Relaxed structures: Au3Co on amorphous HfO2

The learned potential PET-MAD made the oxide and the electrode by melting and quenching. DFT then relaxed the atoms toward forces of 0.1 eV/Å.

A periodic stack of oxide and electrode (Au59Co19Hf42O84), relaxed in r2SCAN:
204
Lattice="10.5 0 0 0 10.5 0 0 0 27.387" pbc="T T T"
Hf 6.209 3.56 0.044
Hf 1.267 1.078 0.326
O 8.002 4.959 0.472
Hf 0.03 8.278 0.551
Hf 7.997 0.783 0.738
O 9.89 1.566 0.983
O 6.075 1.744 1.142
O 0.166 4.365 1.14
O 1.468 9.718 1.092
O 9.217 9.562 1.335
O 1.645 7.343 1.508
O 6.999 6.995 1.607
O 2.578 4.992 1.695
O 4.138 9.323 1.726
O 6.868 9.806 1.838
O 5.844 4.357 1.954
O 9.722 7.011 1.952
O 1.65 2.065 2.093
O 8.062 2.959 2.322
Hf 7.677 5.149 2.507
Hf 10.079 2.876 2.607
Hf 0.969 5.743 2.612
Hf 8.181 8.326 2.697
Hf 2.435 8.776 2.754
Hf 5.86 2.635 3.049
O 4.284 1.144 3.131
Hf 5.475 10.008 3.226
O 9.583 4.765 3.471
Hf 2.573 2.006 3.835
O 1.704 10.374 3.773
O 7.936 6.548 3.947
O 1.329 3.752 4.019
O 6.735 1.091 4.076
O 9.622 1.628 4.108
O 1.575 7.267 4.06
O 4.079 8.731 4.125
O 9.283 9.19 4.234
O 4.267 3.283 4.298
O 6.701 8.729 4.322
O 7.052 3.934 4.529
Hf 0.134 0.092 5.056
Hf 7.94 2.075 5.447
Hf 8.748 5.42 5.399
O 1.456 1.698 5.588
O 5.469 5.929 5.678
Hf 4.926 7.809 5.705
O 0.281 5.601 5.824
Hf 8.042 8.958 5.923
Hf 4.968 4.062 6
O 9.323 3.475 6.098
Hf 0.952 3.644 6.075
Hf 1.286 7.364 6.074
O 8.744 0.377 6.236
O 0.489 9.104 6.329
O 2.932 4.164 6.397
O 8.643 7.15 6.401
O 6.201 2.468 6.515
O 3.151 7.594 6.465
O 6.13 9.066 6.702
Co 5.688 1.464 8.018
Co 2.919 4.167 8.245
Co 5.917 9.804 8.425
Au 3.519 0.062 8.735
Au 5.241 5.051 8.921
Au 8.097 5.327 8.873
Au 1.607 2.117 8.953
Au 0.305 4.653 8.998
Au 2.388 6.466 9.063
Au 4.703 7.733 9.13
Au 7.768 8.055 9.096
Au 0.255 10.274 9.246
Au 8.064 0.321 9.269
Co 4.256 2.636 9.255
Au 10.434 7.503 9.256
Au 7.069 2.941 9.521
Co 5.619 0.829 10.243
Au 9.692 2.437 10.217
Au 2.277 8.839 10.552
Au 2.677 4.241 10.817
Au 6.024 8.921 11.184
Au 3.081 1.161 11.25
Au 7.691 6.444 11.45
Au 9.2 8.953 11.476
Au 5.247 3.231 11.651
Au 4.932 6.004 11.75
Au 10.464 5.995 11.754
Au 7.945 1.007 12.055
Au 0.412 0.734 12.154
Au 8.067 3.769 12.166
Au 5.281 0.546 12.875
Au 0.236 3.468 12.885
Au 3.756 8.39 12.867
Au 2.398 5.889 13.053
Au 0.955 8.514 13.066
Au 2.982 3.101 13.376
Co 7.39 9.269 13.355
Co 6.137 7.519 13.487
Co 6.826 5.469 13.682
Au 2.622 0.301 13.879
Au 8.952 7.168 13.87
Co 9.26 0.043 14.059
Au 6.113 3.109 14.241
Co 8.669 2.372 14.423
Co 7.162 0.675 14.699
Au 4.505 5.291 14.927
Au 0.549 5.246 15.109
Au 0.573 1.76 15.195
Au 5.271 9.185 15.228
Au 2.91 7.483 15.431
Au 8.371 4.697 15.582
Co 8.039 9.049 15.569
Au 4.596 1.397 15.728
Au 0.161 9.313 15.722
Au 2.658 3.468 16.024
Au 6.568 6.843 16.048
Co 8.869 0.779 16.305
Co 7.16 2.279 16.4
Co 9.222 7.197 16.37
Au 2.67 10.045 16.528
Co 0.796 7.073 16.815
Co 6.733 0.034 16.894
Co 2.456 5.725 17.314
Au 6.379 4.418 17.669
Au 9.052 3.182 17.88
Au 0.385 0.898 18.117
Au 4.714 6.686 18.213
Au 7.445 8.444 18.269
Au 1.166 3.652 18.384
Au 8.691 5.941 18.388
Au 4.864 9.49 18.369
Au 5.649 1.774 18.495
Au 3.903 3.992 18.62
Au 2.404 8.184 18.601
Au 10.18 8.66 18.57
Au 2.991 1.28 18.651
Au 8.242 0.692 18.905
Co 0.753 6.178 18.868
O 7.59 5.335 20.216
O 0.716 5.89 20.724
O 9.633 3.4 21.032
Hf 7.346 7.076 21.238
O 7.92 1.197 21.277
O 5.768 2.837 21.342
Hf 1.003 3.915 21.286
O 5.367 7.01 21.287
Hf 7.774 3.692 21.446
O 0.246 10.261 21.354
O 2.426 2.31 21.45
O 9.19 8.054 21.496
O 2.353 8.615 21.465
O 4.24 10.27 21.507
Hf 2.151 0.274 21.55
O 6.893 9.275 21.69
Hf 0.603 7.626 21.774
Hf 6.019 0.727 21.972
O 2.69 4.828 22.188
Hf 4.255 8.291 22.175
Hf 8.912 10.119 22.324
Hf 4.111 3.387 22.471
O 7.64 5.649 22.629
O 0.683 3.653 23.269
O 4.739 1.663 23.387
O 7.714 3.258 23.444
O 0.387 6.285 23.385
O 2.066 0.442 23.586
O 4.991 4.836 23.605
O 3.166 7.083 23.628
O 0.47 8.707 23.591
O 7.095 0.388 23.686
O 9.655 1.006 23.678
O 5.046 8.802 23.942
O 8.514 8.744 24.018
Hf 2.007 5.247 24.093
Hf 6.827 4.908 24.337
O 2.88 3.141 24.393
Hf 0.848 2.051 24.461
O 6.63 7.043 24.777
Hf 9.725 7.322 24.778
Hf 8.055 1.8 24.912
Hf 6.792 9.254 24.963
Hf 1.696 9.412 24.972
Hf 4.525 7.026 25.173
O 9.724 2.844 25.297
Hf 4.329 1.958 25.388
O 6.156 2.9 25.386
O 8.613 5.503 25.455
O 5.423 0.254 25.828
O 3.208 5.646 25.819
O 0.613 0.27 25.901
O 0.776 5.143 25.919
O 0.702 7.958 26.015
O 3.288 8.528 26
O 7.933 0.104 26.253
O 5.851 5.346 26.331
O 3.099 0.708 26.648
O 1.38 2.755 26.576
O 8.823 7.82 26.637
Hf 9.657 4.196 26.726
O 5.777 8.264 26.683
O 8.002 2.616 26.943
O 4.144 3.264 27.047
Hf 7.224 6.709 27.005
Hf 2.43 4.405 27.224
Hf 4.364 9.703 27.159

A periodic stack of oxide and electrode (Au59Co19Hf42O84), relaxed in r2SCAN:
204
Lattice="10.5 0 0 0 10.5 0 0 0 27.2268" pbc="T T T"
O 6.757 4.963 0.04
O 10.228 0.192 0.091
O 7.466 0.991 0.057
O 4.516 3.631 0.182
Hf 3.495 1.837 0.301
O 2.156 5.857 0.325
Hf 6.896 2.892 0.721
O 8.858 3.524 0.722
Hf 6.329 6.972 0.776
Hf 6.017 10.305 0.752
O 1.986 8.427 0.928
O 4.801 8.624 0.914
O 4.488 6.204 1.14
O 7.485 8.823 1.085
O 10.334 5.496 1.209
O 10.063 8.237 1.351
O 2.715 0.441 1.567
O 5.283 1.641 1.557
Hf 0.461 3.6 1.635
Hf 0.701 9.999 1.7
O 2.559 3.03 1.838
O 7.947 6.243 1.839
Hf 1.067 6.871 2.046
Hf 4.091 4.493 2.155
O 0.409 1.623 2.32
O 6.093 4.135 2.266
O 7.647 2.209 2.692
Hf 8.49 8.154 2.81
O 9.333 10.119 2.804
O 6.066 10.19 2.81
O 1.504 4.98 3.087
Hf 4.493 8.813 3.11
O 2.855 7.45 3.216
O 6.105 7.627 3.224
Hf 2.544 1.454 3.395
Hf 7.756 4.513 3.391
O 9.665 3.627 3.576
Hf 9.307 1.39 3.721
Hf 5.936 1.583 3.744
O 10.187 7.23 3.654
O 1.482 10.063 3.685
O 4.154 2.821 3.766
O 4.316 5.336 3.922
O 4.099 0.209 4.142
O 7.894 6.134 4.513
O 1.371 2.3 4.743
O 6.571 3.656 4.763
O 8.141 8.637 4.76
O 7.557 0.941 4.893
Hf 0.947 4.197 4.888
Hf 3.208 6.659 5.095
O 4.41 8.335 5.165
O 9.965 0.5 5.448
Hf 4.725 3.953 5.507
Hf 6.418 7.388 5.476
O 1.454 7.522 5.635
Hf 1.03 9.548 5.582
Hf 9.565 6.943 5.675
O 2.688 4.715 5.76
O 5.028 1.83 5.92
O 10.213 5.136 6.068
O 5.109 5.956 6.139
Hf 8.276 10.034 6.198
Hf 4.501 10.451 6.233
O 6.287 9.414 6.383
O 2.557 10.273 6.485
O 9.913 8.772 6.598
O 7.853 7.057 6.843
Au 6.852 1.32 8.894
Au 4.742 3.432 8.881
Au 7.609 4.056 8.979
Au 10.464 4.83 9.015
Au 4.101 0.614 9.059
Au 9.719 2.128 9.084
Au 2.716 5.481 9.135
Au 5.433 6.186 9.083
Au 8.326 6.984 9.051
Au 6.116 9.012 9.146
Au 8.943 9.909 9.061
Au 1.994 2.732 9.182
Au 3.427 8.328 9.191
Au 0.754 7.61 9.274
Au 1.31 10.446 9.298
Co 7.907 2.229 11.205
Au 9.392 8.23 11.306
Au 6.163 4.448 11.388
Au 8.914 5.039 11.37
Au 5.306 1.774 11.465
Au 6.657 7.29 11.466
Au 7.175 10.158 11.498
Au 9.935 0.58 11.566
Au 1.207 5.748 11.604
Au 3.811 6.777 11.676
Au 2.514 1.273 11.774
Au 4.434 9.565 11.944
Au 3.402 3.952 11.961
Au 1.642 8.975 12.025
Au 0.344 3.079 12.298
Au 8.063 3.275 13.479
Co 7.49 5.696 13.511
Au 9.916 6.671 13.491
Co 9.915 9.38 13.554
Co 0.837 0.72 13.76
Co 5.342 4.508 13.777
Co 5.462 6.879 13.766
Au 7.885 0.534 13.953
Co 3.335 8.073 13.984
Co 3.094 0.061 14.073
Co 3.497 5.723 14.141
Au 7.716 8.171 14.079
Au 5.539 1.956 14.251
Au 1.167 4.889 14.465
Au 2.962 2.815 14.575
Co 1.319 9.111 14.659
Au 5.461 9.546 14.701
Au 10.454 2.619 15.232
Co 1.948 7.105 15.615
Co 10.011 8.002 15.622
Au 9.139 5.117 15.725
Au 6.4 5.521 15.816
Co 4.272 7.049 15.819
Au 9.787 0.074 15.915
Co 1.842 0.584 15.93
Co 4.086 0.921 16.05
Au 7.735 2.393 16.076
Co 3.267 9.18 16.079
Co 3.122 5.096 16.341
Au 7.447 9.306 16.661
Au 5.125 3.214 17.035
Co 1.121 8.924 17.006
Au 2.441 2.658 17.36
Au 0.248 6.507 17.663
Co 2.84 7.314 17.722
Au 7.854 6.773 17.842
Au 5.788 0.687 17.988
Au 10.441 3.655 17.999
Au 5.207 8.458 17.991
Au 7.663 3.953 18.242
Au 5.105 5.74 18.193
Au 3.166 10.466 18.332
Au 0.551 0.857 18.417
Au 8.384 1.151 18.472
Au 9.432 9.004 18.519
Au 2.433 4.9 18.803
Au 1.427 8.663 19.575
Au 3.578 7.089 20.142
O 3.15 1.009 20.433
O 7.483 4.758 20.425
O 0.07 6.154 20.353
O 7.964 8.091 20.815
Hf 1.697 2.251 21.021
Hf 8.66 6.302 20.983
O 5.895 10.214 21.131
O 2.164 4.171 21.227
O 10.392 1.964 21.587
O 4.969 2.986 21.787
Hf 4.535 0.882 21.856
Hf 1.314 6.018 21.932
Hf 6.614 4.155 22.109
Hf 7.281 9.287 22.228
O 9.351 9.98 22.317
O 3.432 6.112 22.44
O 7.389 5.962 22.676
O 9.889 6.086 22.706
O 2.662 2.06 22.822
O 8.18 3.234 22.849
O 3.439 9.763 22.797
Hf 3.449 4.006 23.045
O 1.471 7.844 22.954
Hf 9.215 1.372 23.08
O 7.261 0.707 23.185
O 5.682 8.104 23.305
O 1.41 4.742 23.634
Hf 3.593 7.856 23.56
O 5.347 4.694 23.7
Hf 10.416 8.907 23.733
O 8.343 8.299 23.855
O 4.876 1.111 23.955
Hf 9.397 4.599 23.958
O 0.883 0.191 24.197
O 10.103 2.745 24.443
Hf 6.991 7.035 24.519
Hf 3.156 0.286 24.572
O 7.814 5.139 25.045
O 8.919 0.5 25.107
Hf 6.599 0.881 25.139
O 3.409 3.823 25.111
O 2.835 6.569 25.172
O 3.396 8.959 25.34
O 10.283 8.49 25.616
Hf 5.381 4.497 25.727
Hf 1.752 4.928 25.733
O 10.264 5.346 25.655
Hf 0.246 1.437 25.831
O 6.521 2.825 25.79
O 5.409 6.683 25.941
O 6.764 9.499 25.881
O 2.232 1.212 26.093
O 4.766 0.654 26.445
O 7.97 7.246 26.474
Hf 8.763 9.293 26.584
O 0.946 3.213 26.902
Hf 3.345 7.484 26.979
Hf 8.799 5.448 27.1

A periodic stack of oxide and electrode (Au59Co19Hf42O84), relaxed in r2SCAN:
204
Lattice="10.5 0 0 0 10.5 0 0 0 27.3154" pbc="T T T"
Hf 0.765 3.672 0.018
O 4.698 9.064 0.008
O 5.247 3.559 0.203
O 7.522 5.302 0.38
O 9.252 7.259 0.542
Hf 1.115 0.235 0.604
O 2.928 7.095 0.624
O 7.322 9.058 0.648
O 9.419 0.304 0.657
Hf 4.256 5.365 0.656
Hf 0.816 7.036 1.038
Hf 7.852 3.47 1.07
Hf 3.773 2.393 1.246
Hf 7.317 7.151 1.2
O 5.439 0.989 1.266
O 1.751 2.838 1.668
O 9.746 3.214 1.755
O 5.364 6.817 1.844
Hf 4.082 8.547 1.922
O 2.398 9.559 1.86
O 3.897 4.259 2.286
O 0.669 5.528 2.397
O 0.684 0.513 2.563
O 7.578 2.059 2.611
O 0.06 8.086 2.63
Hf 9.194 0.735 2.719
O 7.101 4.552 2.886
O 4.042 1.828 3.14
O 7.968 7.108 3.07
O 7.648 10.095 3.249
Hf 5.934 0.943 3.282
O 4.9 9.667 3.312
Hf 0.678 3.587 3.39
O 3.124 7.827 3.612
Hf 1.284 9.322 3.67
Hf 9.895 6.636 4.011
Hf 6.396 6.098 4.221
O 9.657 2.139 4.256
Hf 3.793 3.572 4.29
O 9.671 4.657 4.358
O 1.977 2.382 4.549
Hf 7.935 3.486 4.471
O 2.067 4.764 4.525
O 9.889 10.077 4.516
O 5.901 2.652 4.584
O 4.531 5.487 4.647
O 0.97 7.51 4.96
Hf 7.861 9.019 5.032
O 2.556 10.146 5.016
Hf 2.761 6.59 5.095
O 6.1 7.962 5.062
O 6.168 0.144 5.275
O 8.818 7.383 5.449
Hf 4.462 9.266 5.382
O 7.203 4.984 5.525
Hf 9.477 0.986 6.057
Hf 2.513 1.322 6.146
O 7.855 2.227 6.185
O 3.999 2.78 6.222
O 3.659 7.766 6.379
Hf 5.779 1.739 6.488
O 8.376 9.997 6.652
O 4.255 0.309 6.756
O 0.711 1.272 6.905
Au 7.692 5.799 8.979
Au 6.853 8.614 8.977
Au 8.382 2.948 9.106
Au 5.648 3.649 9.148
Au 0.022 5.101 9.123
Au 9.742 7.851 9.067
Au 6.279 0.897 9.23
Au 0.642 2.248 9.22
Au 4.888 6.46 9.205
Au 2.046 7.078 9.246
Au 9.06 0.17 9.323
Au 4.131 9.264 9.306
Au 1.374 9.895 9.297
Au 3.443 1.58 9.464
Au 2.938 4.416 9.458
Au 9.125 4.295 11.448
Co 10.28 6.656 11.374
Au 7.897 7.892 11.438
Au 1.385 3.396 11.589
Au 6.561 5.463 11.555
Au 10.198 9.38 11.643
Co 3.998 3.145 11.686
Au 5.162 8.164 11.726
Au 2.437 8.46 11.657
Au 6.681 2.708 11.769
Co 4.048 5.588 11.788
Co 1.839 5.943 11.807
Au 1.98 0.728 11.895
Au 7.401 0.07 12.034
Au 4.701 0.527 11.978
Au 9.675 1.616 11.984
Co 0.292 5.138 13.24
Co 5.092 4.119 13.369
Co 2.793 4.511 13.449
Au 8.498 6.257 13.597
Co 3.132 6.786 13.624
Co 5.453 6.505 13.662
Au 0.595 7.673 13.725
Au 3.505 2.016 14.111
Au 8.619 8.992 14.109
Au 0.57 0.05 14.22
Au 8.69 3.577 14.167
Au 5.826 9.465 14.213
Au 3.088 9.4 14.266
Co 8.72 1.041 14.433
Au 6.272 1.922 14.483
Au 0.815 2.814 14.464
Co 6.578 4.957 14.933
Co 4.243 5.305 15.175
Co 6.869 7.323 15.3
Au 1.297 5.618 15.476
Co 4.578 7.596 15.568
Co 7.496 10.405 16.026
Au 2.33 0.596 16.427
Au 8.627 5.376 16.411
Au 1.101 8.339 16.402
Au 2.768 3.371 16.469
Au 8.215 2.4 16.657
Au 5.137 0.62 16.754
Au 5.508 3.535 16.76
Au 8.829 8.221 16.759
Au 9.998 0.264 16.855
Co 5.806 6.13 16.88
Co 6.129 8.696 17.036
Au 3.211 6.128 17.38
Au 3.557 8.958 17.68
Au 1.04 4.692 18.184
Au 0.994 1.999 18.443
Au 7.567 0.233 18.569
Co 1.282 9.755 18.621
Au 3.875 2.186 18.725
Au 9.6 6.457 18.737
Co 1.435 7.41 18.768
Au 9.21 3.55 18.983
Au 7.031 5.357 19.046
Au 6.626 2.671 19.117
Au 4.976 7.179 19.153
Au 7.452 8.169 19.208
O 1.23 10.338 20.365
O 1.492 6.777 20.546
O 3.637 4.536 20.623
O 4.046 1.366 20.866
Hf 1.792 4.741 20.899
O 9.063 8.111 21.079
Hf 0.675 8.53 21.216
O 1.332 2.741 21.416
O 4.629 7.311 21.527
Hf 5.149 5.315 21.638
Hf 2.323 0.937 21.737
O 7.744 0.963 21.745
O 6.145 3.414 21.789
Hf 5.783 1.35 22.107
O 5.992 9.746 22.117
O 9.524 4.41 22.152
Hf 8.152 9.553 22.237
O 2.281 9.217 22.411
O 7.019 5.672 22.512
Hf 9.035 6.46 22.541
Hf 4.322 8.87 22.687
O 10.124 9.715 22.783
O 1.867 4.809 22.908
O 0.324 7.265 22.879
O 4 0.548 23.21
Hf 7.699 3.723 23.188
Hf 0.493 3.24 23.325
O 7.704 7.907 23.388
O 4.503 5.451 23.499
O 1.603 1.51 23.642
O 6.544 2.085 23.887
O 9.221 2.494 24.08
O 8.804 5.454 24.278
Hf 0.709 8.742 24.348
O 4.934 8.143 24.425
Hf 6.334 6.542 24.466
Hf 2.841 5.011 24.778
O 3.813 3.075 24.928
O 6.656 4.469 24.867
O 2.17 6.953 24.986
Hf 3.065 1.089 25.055
O 1.115 3.901 25.11
O 2.541 9.578 25.19
O 9.858 7.66 25.34
O 10.241 10.259 25.383
Hf 5.703 2.854 25.583
O 5.016 0.875 25.683
O 7.791 10.343 25.705
Hf 9.131 1.505 25.851
O 4.622 6.124 26.028
Hf 3.573 7.966 25.991
O 7.336 7.167 26.075
Hf 9.003 5.789 26.217
O 0.512 1.804 26.619
O 9.186 3.675 26.632
Hf 9.089 9.012 26.653
O 7.283 2.022 26.877
O 2.737 4.411 27.05
O 0.388 5.653 26.965
Hf 6.212 10.495 27.021
O 2.867 1.133 27.185
O 0.715 8.868 27.311

A periodic stack of oxide and electrode (Au59Co19Hf42O84), relaxed in r2SCAN:
204
Lattice="10.5 0 0 0 10.5 0 0 0 26.9845" pbc="T T T"
Hf 5.675 1.695 0.003
Hf 8.416 9.328 0.203
Hf 5.62 6.623 0.355
O 9.918 7.91 0.438
O 1.946 0.171 0.572
O 4.493 0.178 0.856
O 1.439 5.112 0.897
O 7.146 0.575 1.127
O 1.969 7.854 1.108
O 6.887 8.338 1.06
O 7.027 5.457 1.402
O 3.966 5.577 1.401
O 4.411 8.181 1.418
O 5.183 2.911 1.474
O 9.551 4.737 1.539
O 2.639 2.942 1.644
O 10.437 2.08 1.657
O 9.535 9.98 1.844
Hf 2.829 0.833 2.336
Hf 5.796 9.669 2.296
Hf 0.743 3.851 2.364
Hf 0.197 8.334 2.477
Hf 8.588 1.266 2.552
O 7.752 3.045 2.743
Hf 4.189 3.918 2.85
Hf 3.483 7.107 2.884
O 1.683 9.806 3.043
Hf 8.174 5.019 3.099
O 9.21 6.971 3.104
O 1.456 6.813 3.335
O 4.305 0.087 3.436
O 7.253 10.487 3.574
O 4.819 5.654 3.672
O 5.266 8.291 3.748
O 2.26 4.384 3.781
O 1.963 1.733 3.937
O 9.886 4.02 4.011
O 10.226 8.976 4.435
O 9.493 1.129 4.476
O 4.576 2.94 4.542
O 7.426 5.959 4.769
Hf 0.971 0.05 4.85
O 3.27 7.357 4.956
Hf 8.919 7.416 5.078
Hf 1.694 5.987 5.225
Hf 4.454 9.281 5.348
Hf 7.686 0.199 5.521
Hf 2.529 2.99 5.598
Hf 5.18 6.037 5.643
Hf 9.78 2.866 5.751
O 2.599 9.926 5.798
O 5.731 0.358 5.895
O 7.712 2.31 5.888
O 7.875 8.822 5.919
O 10.483 6.659 5.952
O 0.905 4.169 6.078
O 3.346 5.014 6.092
O 0.848 1.685 6.16
Hf 5.659 2.605 6.26
O 5.284 7.84 6.508
O 5.937 4.499 6.612
O 3.783 2.272 6.917
Au 0.059 5.14 8.134
Au 2.295 10.02 8.115
Au 8.313 0.194 8.415
Au 10.247 8.867 8.499
Au 1.952 7.285 8.638
Au 9.074 2.727 8.662
Au 3.232 4.796 8.657
Au 7.782 5.224 8.719
Au 4.798 7.334 8.7
Au 7.649 7.985 8.948
Au 5.652 10.121 8.997
Au 6.347 2.302 9.21
Au 3.639 1.724 9.258
Au 1.2 2.916 9.589
Co 9.742 6.712 9.94
Au 5.559 4.974 10.307
Au 0.88 0.207 10.38
Co 1.297 5.508 10.446
Au 3.489 9.312 10.479
Co 9.657 4.432 10.575
Co 3.49 6.59 10.816
Au 7.715 0.135 11.164
Co 7.51 3.507 11.17
Co 3.183 4.276 11.187
Au 5.97 7.744 11.272
Au 1.102 8.076 11.331
Co 7.958 5.78 11.38
Au 5.143 0.768 11.681
Au 9.675 1.946 11.685
Au 8.778 8.226 11.742
Au 2.635 1.774 11.863
Co 0.928 3.907 12.108
Co 10.3 5.989 12.179
Co 5.064 3.291 12.296
Co 2.119 5.831 12.589
Co 8.99 4.186 12.796
Co 4.442 5.452 12.758
Au 3.441 8.125 12.931
Co 6.668 4.767 12.992
Au 0.102 10.029 13.125
Au 7.212 2.042 13.279
Co 2.923 3.765 13.48
Au 7.854 9.687 13.949
Co 4.348 1.933 13.979
Au 0.864 2.015 14.015
Au 8.476 6.594 13.981
Au 5.835 7.261 13.973
Au 5.164 9.956 14.199
Au 0.977 7.492 14.276
Au 0.395 4.698 14.561
Au 2.675 0.245 15.132
Au 5.282 4.112 15.106
Au 8.19 3.987 15.28
Au 9.073 1.287 15.373
Au 2.924 5.485 15.376
Co 2.87 2.833 15.542
Au 3.537 8.136 15.646
Au 6.249 1.487 15.768
Au 9.896 9.15 15.814
Au 6.742 6.301 16.274
Au 9.778 6.45 16.38
Au 0.462 2.863 16.739
Au 2.568 1.429 17.859
Au 5.68 3.189 17.93
Au 2.49 9.299 17.907
Au 10.48 0.204 18.039
Au 7.793 0.443 17.954
Au 2.923 4.042 17.999
Au 2.504 6.676 17.974
Au 8.037 8.287 17.951
Au 5.258 8.387 17.956
Au 5.098 0.533 18.051
Au 8.488 3.029 18.13
Co 0.143 8.038 18.201
Au 5.14 5.737 18.447
Au 0.282 5.061 18.515
Au 8.014 5.628 18.555
Co 0.326 2.571 19.347
O 0.228 7.863 20.043
O 1.316 1.389 20.497
Hf 1.142 9.56 20.56
O 3.177 9.699 20.727
O 5.188 0.727 20.824
O 4.011 3.205 20.867
O 7.062 8.475 20.932
O 10.18 3.134 21.037
Hf 3.233 1.307 21.144
O 8.829 5.828 21.102
O 4.946 6.937 21.187
O 9.914 10.391 21.225
O 6.449 4.459 21.28
Hf 5.098 9.176 21.345
O 7.683 2.093 21.354
Hf 3.875 5.179 21.36
O 2.006 5.667 21.502
Hf 6.898 6.537 21.698
Hf 0.253 6.613 21.676
Hf 5.818 2.472 21.838
Hf 8.472 3.896 21.797
Hf 8.314 9.632 22.128
Hf 0.07 1.612 22.336
O 1.237 8.32 22.355
O 1.891 0.412 22.632
O 9.081 7.92 22.778
O 6.421 10.109 22.786
O 4.099 1.732 22.967
O 4.155 8.851 23.134
O 4.573 4.777 23.188
O 1.446 2.853 23.423
O 7.587 5.238 23.409
O 10.291 5.676 23.441
O 9.024 0.538 23.481
O 9.355 3.035 23.473
O 6.536 7.468 23.505
O 6.602 2.766 23.724
Hf 2.271 9.245 23.815
Hf 8.447 6.832 24.411
Hf 2.837 1.684 24.53
Hf 5.81 9.215 24.54
Hf 0.386 4.132 24.625
Hf 5.926 4.508 24.584
Hf 8.169 1.773 24.83
O 1.225 0.409 25.002
O 3.715 10.288 25.14
O 7.876 8.575 25.346
O 6.534 0.507 25.431
O 1.912 5.303 25.444
O 1.929 8.152 25.506
O 4.212 2.63 25.785
O 7.094 5.911 25.848
O 9.692 5.754 25.859
O 1.671 2.807 26.007
O 9.591 3.076 25.956
O 4.905 8.075 25.985
O 4.703 5.215 26.073
O 9.166 0.538 26.248
O 7.018 3.166 26.222
Hf 0.462 1.292 26.717
Hf 0.947 6.73 26.693
Hf 3.063 4.23 26.817
Hf 3.264 9.124 26.896
Hf 8.342 4.605 26.96
